Relaxed structures: Ba0.5Pb0.5HfO3/PbSnO3 on LaInO3(001)

Each layer is strained to the substrate's lattice, and an alloy is one ordered cell. In a superlattice, the layers' middles were held while the interfaces relaxed.

Bulk Ba0.5Pb0.5HfO3, strained in its (001) plane, started from a⁻a⁻c⁻ tilts (Ba0.5Pb0.5HfO3), relaxed in r2SCAN:
{"group": "P2/c", "cell": {"a": 5.839, "b": 5.839, "c": 8.351, "beta": 90.16}, "sites": [["Ba", "2f", 0.5, 0.4976, 0.75], ["Hf", "2c", 0, 0.5, 0], ["Hf", "2d", 0.5, 0, 0], ["O", "2e", 0, 0.4642, 0.25], ["O", "2f", 0.5, 0.0183, 0.25], ["O", "4g", 0.2198, 0.2202, 0.51], ["O", "4g", 0.2795, 0.28, 0.992], ["Pb", "2e", 0, 0.024, 0.25]]}

A superlattice of the two layers (5 Ba, 11 Hf, 72 O, 19 Pb and 13 Sn atoms), relaxed in r2SCAN:
120
Lattice="5.839 0 0 0 5.839 0 0 0 49.0134" pbc="T T T"
Sn 2.922 2.901 0.034
Hf 0.001 5.811 0.055
O 4.412 1.485 0.202
O 4.441 4.328 0.28
O 0.16 0.045 2.108
O 2.906 2.873 2.104
Pb 5.511 2.913 2.12
Ba 2.9 5.83 2.105
O 4.49 4.27 4.017
O 4.325 1.393 4.122
Hf 0.005 0.016 4.175
Hf 2.853 2.924 4.189
O 1.572 4.479 4.243
O 1.44 1.482 4.377
Ba 2.886 0.042 6.271
O 3.179 3.033 6.261
Pb 5.649 3.106 6.254
O 5.69 5.604 6.267
O 1.346 1.574 8.153
Hf 0 0 8.346
O 4.255 1.335 8.348
Hf 2.92 2.92 8.346
O 1.584 4.504 8.345
O 4.493 4.265 8.54
O 0.127 0.233 10.433
Pb 0.151 2.767 10.433
O 2.684 2.795 10.433
Ba 2.959 5.799 10.433
O 4.493 4.265 12.326
Hf 0 0 12.519
O 4.255 1.335 12.518
Hf 2.92 2.92 12.519
O 1.584 4.504 12.521
O 1.346 1.574 12.713
Ba 2.88 0.04 14.606
O 3.155 3.044 14.606
Pb 5.688 3.072 14.606
O 5.712 5.606 14.606
O 1.37 1.547 16.497
O 1.566 4.489 16.642
O 4.287 1.37 16.738
Hf 2.907 2.924 16.69
Hf 0.001 5.823 16.686
O 4.456 4.3 16.873
O 0.188 0.198 18.779
Pb 0.109 2.683 18.786
O 2.635 2.855 18.78
Ba 2.949 5.789 18.76
O 4.463 4.316 20.607
O 4.306 1.401 20.698
Hf 2.958 2.896 20.844
Hf 5.822 5.789 20.852
O 1.3 1.649 21.012
O 1.626 4.571 20.999
O 5.591 0.14 22.917
Pb 0.071 2.643 22.893
O 3.164 3.088 22.916
Pb 2.844 5.583 22.928
O 1.406 1.537 24.65
O 1.52 4.466 24.67
Sn 2.917 2.897 24.931
Sn -0.001 5.815 24.934
O 4.437 1.543 25.185
O 4.316 4.466 25.194
O 0.335 0.18 26.948
Pb 5.772 2.698 26.931
O 2.581 3.091 26.947
Pb 2.979 5.616 26.931
O 4.454 1.552 28.665
O 4.305 4.469 28.662
Sn 2.928 2.898 28.962
Sn 5.828 5.819 28.963
O 1.452 1.485 29.259
O 1.466 4.405 29.255
O 5.46 0.125 30.968
Pb 0.093 2.764 30.955
O 3.297 3.046 30.968
Pb 2.825 5.683 30.955
O 1.46 1.459 32.638
O 1.459 4.379 32.638
Sn 0 0 32.976
Sn 2.92 2.92 32.976
O 4.38 1.46 33.313
O 4.379 4.38 33.313
Pb 3.017 0.002 34.98
O 2.521 2.919 34.98
Pb 5.741 2.921 34.98
O 0.398 5.838 34.98
O 4.38 1.46 36.648
O 4.379 4.38 36.648
Sn 0 0 36.985
Sn 2.92 2.92 36.985
O 1.46 1.459 37.323
O 1.459 4.379 37.323
O 5.441 0.001 38.99
Pb 0.098 2.918 38.99
O 3.318 2.92 38.99
Pb 2.822 5.837 38.99
O 1.466 1.464 40.666
O 1.456 4.386 40.672
Sn 2.927 2.91 40.987
Sn 5.832 5.832 40.987
O 4.435 1.529 41.307
O 4.329 4.445 41.307
O 0.357 0.161 42.996
Pb 5.757 2.732 43.011
O 2.568 3.081 42.997
Pb 2.992 5.634 43.01
O 4.323 4.46 44.723
O 4.46 1.559 44.76
Sn 2.911 2.894 45.01
Sn 0.011 5.812 45.001
O 1.448 1.496 45.305
O 1.512 4.437 45.29
O 5.575 0.12 47.007
O 3.268 3.095 47.016
Pb 2.84 5.614 46.999
Pb 0.011 2.654 47.053
O 1.459 1.498 48.86
O 1.581 4.466 48.897
